Relaxed surfaces of TiAlOs2 (Fm-3m)

Miller indices refer to the conventional cell with roughly a = 6.1 Å. A slab's termination, or an adsorbate's site, needn't be the most stable one. Unless it was free, the lattice is the bulk crystal's, which may come from another functional.

A (110) slab (7 Al, 14 Os and 7 Ti atoms), relaxed in r2SCAN:
28
Lattice="4.303 0 0 0 6.0853 0 0 0 27.6089" pbc="T T F"
Al 0 0 7.294
Os 2.151 1.428 7.424
Ti 0 3.043 7.399
Os 2.151 4.657 7.424
Ti 2.151 0 9.53
Os 0 1.529 9.494
Al 2.151 3.043 9.506
Os 0 4.556 9.494
Al 0 0 11.671
Os 2.151 1.522 11.651
Ti 0 3.043 11.658
Os 2.151 4.563 11.651
Ti 2.151 0 13.804
Os 0 1.524 13.804
Al 2.151 3.043 13.804
Os 0 4.561 13.804
Al 0 0 15.938
Os 2.151 1.522 15.958
Ti 0 3.043 15.951
Os 2.151 4.563 15.958
Ti 2.151 0 18.079
Os 0 1.529 18.115
Al 2.151 3.043 18.102
Os 0 4.556 18.115
Os 2.151 1.428 20.185
Ti 0 3.043 20.21
Os 2.151 4.657 20.185
Al 0 0 20.315

A (100) slab (5 Al, 10 Os and 5 Ti atoms), relaxed in r2SCAN with the first 8 atoms held:
20
Lattice="4.303 0 0 0 4.303 0 0 0 28.392" pbc="T T F"
Os 2.151 0 11.914
Os 0 2.151 11.914
Ti 0 0 13.435
Al 2.151 2.151 13.435
Os 2.151 0 14.957
Os 0 2.151 14.957
Al 0 0 16.478
Ti 2.151 2.151 16.478
Ti 4.302 0 7.462
Al 2.151 2.151 7.484
Os 2.15 0 8.808
Os 4.302 2.151 8.808
Al 0 0 10.432
Ti 2.15 2.151 10.447
Os 2.204 0 18.018
Os 4.254 2.151 18.019
Ti 0.123 0 19.479
Al 1.993 2.151 19.469
Os 2.521 0 20.982
Os 3.837 2.151 21.035

A (210) slab (16 Al, 32 Os and 16 Ti atoms), relaxed in r2SCAN:
64
Lattice="6.0853 0 0 0 13.6072 0 0 0 25.5858" pbc="T T F"
Ti 3.043 3.865 7.486
Al 0 4.103 7.452
Os 1.348 2.044 8.102
Os 4.737 2.044 8.102
Os 1.765 9.148 8.262
Os 4.321 9.148 8.262
Al 0 13.389 8.62
Ti 3.043 0.034 8.653
Ti 0 6.988 8.744
Al 3.043 6.844 8.755
Os 1.533 4.833 9.311
Os 4.552 4.833 9.311
Os 1.629 11.413 9.31
Os 4.457 11.413 9.31
Al 3.043 2.735 10.065
Ti 0 2.753 10.118
Al 0 9.533 10.222
Ti 3.043 9.458 10.374
Os 1.532 0.644 10.661
Os 4.553 0.644 10.661
Os 1.494 7.477 10.769
Os 4.591 7.477 10.769
Ti 0 12.231 11.306
Al 0 5.422 11.434
Ti 3.043 5.454 11.433
Al 3.043 12.223 11.391
Os 1.534 3.41 12.109
Os 4.551 3.41 12.109
Os 1.514 10.219 12.222
Os 4.572 10.219 12.222
Al 0 1.374 12.702
Ti 3.043 1.356 12.719
Ti 0 8.169 12.867
Al 3.043 8.151 12.884
Os 1.529 12.913 13.364
Os 4.556 12.913 13.364
Os 1.508 6.115 13.477
Os 4.577 6.115 13.477
Ti 0 4.071 14.152
Al 3.043 4.103 14.151
Al 0 10.909 14.195
Ti 3.043 10.901 14.279
Os 1.549 2.049 14.816
Os 4.536 2.049 14.816
Os 1.511 8.881 14.924
Os 4.575 8.881 14.924
Ti 0 0.067 15.212
Al 3.043 13.599 15.364
Al 0 6.791 15.52
Ti 3.043 6.772 15.467
Os 1.509 4.693 16.275
Os 4.576 4.693 16.275
Os 1.414 11.719 16.276
Os 4.671 11.719 16.276
Ti 3.043 2.537 16.841
Al 0 2.681 16.831
Ti 0 9.492 16.933
Al 3.043 9.743 16.965
Os 1.278 0.377 17.324
Os 4.807 0.377 17.324
Os 1.694 7.481 17.483
Os 4.391 7.481 17.483
Al 3.043 5.422 18.134
Ti 0 5.66 18.1

A (311) slab (14 Al, 28 Os and 14 Ti atoms), relaxed in r2SCAN with the first 22 atoms held:
56
Lattice="7.453 0 0 2.4843 8.2396 0 0 0 27.5436" pbc="T T F"
Al 0 0 11.478
Al 1.242 4.12 11.478
Os 4.969 0.749 11.937
Os 6.211 4.869 11.937
Ti 2.484 1.498 12.396
Ti 3.726 5.618 12.396
Os 7.453 2.247 12.854
Os 8.695 6.367 12.854
Al 4.969 2.996 13.313
Al 6.211 7.116 13.313
Os 2.484 3.745 13.772
Os 3.726 7.865 13.772
Ti 6.211 0.375 14.23
Ti 7.453 4.494 14.23
Os 3.726 1.124 14.689
Os 4.969 5.243 14.689
Al 1.242 1.873 15.148
Al 2.484 5.992 15.148
Os 6.211 2.622 15.607
Os 7.453 6.741 15.607
Ti 3.726 3.371 16.065
Ti 4.969 7.491 16.065
Os 4.185 5.491 7.637
Al 8.885 6.333 7.788
Al 7.328 2.251 7.983
Os 6.301 6.831 8.337
Os 5.019 3.222 8.372
Ti 2.413 3.75 8.769
Ti 3.696 7.864 8.776
Os 6.145 0.336 9.087
Os 7.38 4.559 9.095
Al 3.733 1.124 9.524
Al 4.957 5.264 9.887
Os 1.242 1.871 10.045
Os 2.5 5.987 10.078
Ti 6.191 2.604 10.594
Ti 7.47 6.766 10.6
Os 3.682 3.345 10.988
Os 4.96 7.543 10.983
Os 1.271 4.158 16.53
Os 2.487 8.19 16.526
Al 4.976 0.726 16.936
Al 6.218 4.885 16.94
Os 2.52 1.484 17.476
Os 3.748 5.615 17.521
Ti 7.505 2.228 17.673
Ti 8.693 6.369 18.006
Os 5.025 2.97 18.429
Os 6.236 7.117 18.434
Al 2.527 3.734 18.805
Al 3.715 7.86 18.807
Os 6.215 0.671 19.218
Os 7.387 4.264 19.193
Ti 5.062 5.231 19.625
Ti 3.619 1.101 19.671
Os 0.838 1.993 19.952

A (331) slab (16 Al, 32 Os and 16 Ti atoms), relaxed in r2SCAN with the first 22 atoms held:
64
Lattice="8.6059 0 0 2.1515 9.3781 0 0 0 25.8685" pbc="T T F"
Al 4.303 6.91 11.189
Al 8.606 6.91 11.189
Os 2.151 5.429 11.538
Os 6.454 5.429 11.538
Ti 4.303 3.949 11.887
Ti 8.606 3.949 11.887
Os 2.151 2.468 12.236
Os 6.454 2.468 12.236
Al 4.303 0.987 12.585
Al 8.606 0.987 12.585
Os 4.303 8.885 12.934
Os 8.606 8.885 12.934
Ti 2.151 7.404 13.283
Ti 6.454 7.404 13.283
Os 4.303 5.923 13.632
Os 8.606 5.923 13.632
Al 2.151 4.442 13.981
Al 6.454 4.442 13.981
Os 4.303 2.962 14.33
Os 8.606 2.962 14.33
Ti 2.151 1.481 14.679
Ti 6.454 1.481 14.679
Ti 4.036 2.796 7.742
Ti 8.882 2.779 7.733
Os 6.467 4.156 7.833
Os 6.464 1.629 8.134
Os 2.152 1.28 8.227
Al 10.644 9.349 8.296
Al 6.572 9.369 8.296
Os 4.281 8.041 8.744
Os 8.614 7.938 8.786
Ti 2.18 6.384 9.129
Ti 6.419 6.609 9.108
Os 4.423 4.901 9.319
Os 8.461 4.911 9.289
Al 2.144 3.537 9.794
Al 6.45 3.363 10.033
Os 4.253 1.98 10.115
Os 8.654 1.982 10.113
Ti 6.463 0.477 10.491
Ti 2.142 0.455 10.587
Os 2.145 8.365 10.821
Os 6.459 8.404 10.846
Os 0.006 0.011 15.027
Os 6.447 9.358 15.015
Al 8.612 7.911 15.343
Al 4.294 7.913 15.375
Os 2.132 6.44 15.706
Os 6.473 6.442 15.703
Ti 4.31 5.008 15.909
Ti 8.604 4.881 16.153
Os 2.263 3.41 16.629
Os 6.355 3.411 16.622
Al 4.31 1.862 16.746
Al 8.612 2.081 16.803
Os 2.12 0.589 17.049
Os 6.499 0.6 17.023
Ti 2.191 8.421 17.402
Ti 6.405 8.402 17.387
Os 4.295 6.757 17.743
Os 8.601 6.98 17.711
Os 4.281 4.131 18.105
Al 1.999 5.537 18.138
Al 6.59 5.525 18.126

A (211) slab (9 Al, 18 Os and 9 Ti atoms), relaxed in r2SCAN:
36
Lattice="4.303 0 0 0 10.5401 0 0 0 24.6373" pbc="T T F"
Al 2.151 3.676 7.379
Ti 2.151 8.965 7.452
Os 2.151 1.085 7.557
Os 2.151 6.28 7.565
Os 0 2.503 8.472
Os 0 7.86 8.523
Ti 0 5.158 8.614
Al 0 10.48 8.576
Os 2.151 4.382 9.846
Os 2.151 9.648 9.817
Ti 2.151 1.761 9.903
Al 2.151 7.021 9.908
Ti 0 8.775 11.047
Os 0 0.857 11.082
Al 0 3.477 11.071
Os 0 6.125 11.061
Al 2.151 0 12.319
Os 2.151 2.635 12.338
Ti 2.151 5.27 12.319
Os 2.151 7.905 12.299
Ti 0 1.766 13.591
Os 0 4.415 13.576
Al 0 7.063 13.567
Os 0 9.683 13.555
Al 2.151 3.52 14.729
Ti 2.151 8.779 14.734
Os 2.151 0.892 14.82
Os 2.151 6.158 14.791
Ti 0 5.382 16.024
Al 0 0.06 16.061
Os 0 2.68 16.114
Os 0 8.037 16.165
Os 2.151 4.26 17.073
Os 2.151 9.455 17.081
Ti 2.151 1.575 17.185
Al 2.151 6.864 17.258

A (221) slab (22 Al, 44 Os and 22 Ti atoms), relaxed in r2SCAN:
88
Lattice="8.6059 0 0 0 12.9089 0 0 0 25.8564" pbc="T T F"
Os 2.129 1.266 7.797
Ti 1.874 6.342 7.925
Ti 6.738 6.261 7.884
Os 4.334 7.666 7.882
Al 8.417 12.817 7.875
Al 4.494 12.866 7.877
Os 4.348 5.2 8.432
Os 2.138 11.688 8.42
Os 8.597 4.822 8.544
Os 6.458 11.378 8.453
Al 6.353 3.474 8.792
Al 2.276 3.691 8.852
Ti 0.066 9.988 8.905
Ti 4.216 10.218 8.896
Os 0.12 2.192 9.133
Os 4.213 2.139 9.219
Os 6.295 8.539 9.213
Os 2.267 8.558 9.265
Ti 6.479 0.761 9.77
Al 8.59 7.244 9.842
Ti 2.15 0.677 10.112
Al 4.289 7.11 10.181
Os 6.508 5.74 10.347
Os 2.093 5.771 10.378
Os 4.32 12.21 10.422
Os 8.597 12.16 10.402
Ti 4.314 4.306 10.861
Al 2.149 10.748 10.933
Al 6.454 10.746 10.889
Ti 0 4.276 10.982
Os 2.158 2.896 11.415
Os 6.45 2.876 11.35
Os 0.008 9.315 11.36
Os 4.294 9.345 11.406
Al 8.586 1.448 11.872
Al 4.327 1.459 11.89
Ti 2.14 7.91 11.947
Ti 6.466 7.893 11.887
Os 6.462 0.013 12.366
Os 0.001 6.476 12.387
Os 2.143 -0.001 12.5
Os 4.302 6.43 12.499
Al 2.143 5.03 12.946
Al 6.463 5.01 12.91
Ti 0 11.475 12.928
Ti 4.303 11.475 12.928
Os 4.304 3.61 13.357
Os 6.463 10.041 13.356
Os 8.605 3.564 13.469
Os 2.144 10.027 13.491
Ti 6.466 2.13 13.909
Ti 2.14 2.148 13.97
Al 0.02 8.592 13.985
Al 4.279 8.581 13.967
Os 6.447 7.144 14.441
Os 4.312 0.695 14.45
Os 8.598 0.725 14.497
Os 2.156 7.165 14.506
Ti 0 5.764 14.874
Al 6.457 12.202 14.923
Ti 4.292 5.734 14.996
Al 2.152 12.203 14.967
Os 4.286 10.739 15.434
Os 2.098 4.301 15.51
Os 6.513 4.269 15.478
Os 0.009 10.79 15.454
Al 4.317 2.93 15.675
Ti 6.456 9.363 15.744
Al 0.016 2.796 16.015
Ti 2.127 9.279 16.086
Os 2.311 1.501 16.643
Os 6.339 1.482 16.592
Os 4.393 7.901 16.637
Os 8.486 7.849 16.723
Ti 8.54 0.052 16.951
Al 6.33 6.349 17.004
Ti 4.39 12.731 16.961
Al 2.253 6.566 17.065
Os 0.009 5.219 17.312
Os 4.258 4.84 17.425
Os 6.468 11.261 17.436
Os 2.148 11.571 17.403
Ti 6.732 3.699 17.932
Os 4.272 2.375 17.974
Ti 1.868 3.78 17.973
Al 0.189 10.132 17.982
Al 4.112 10.083 17.98
Os 6.477 8.774 18.059
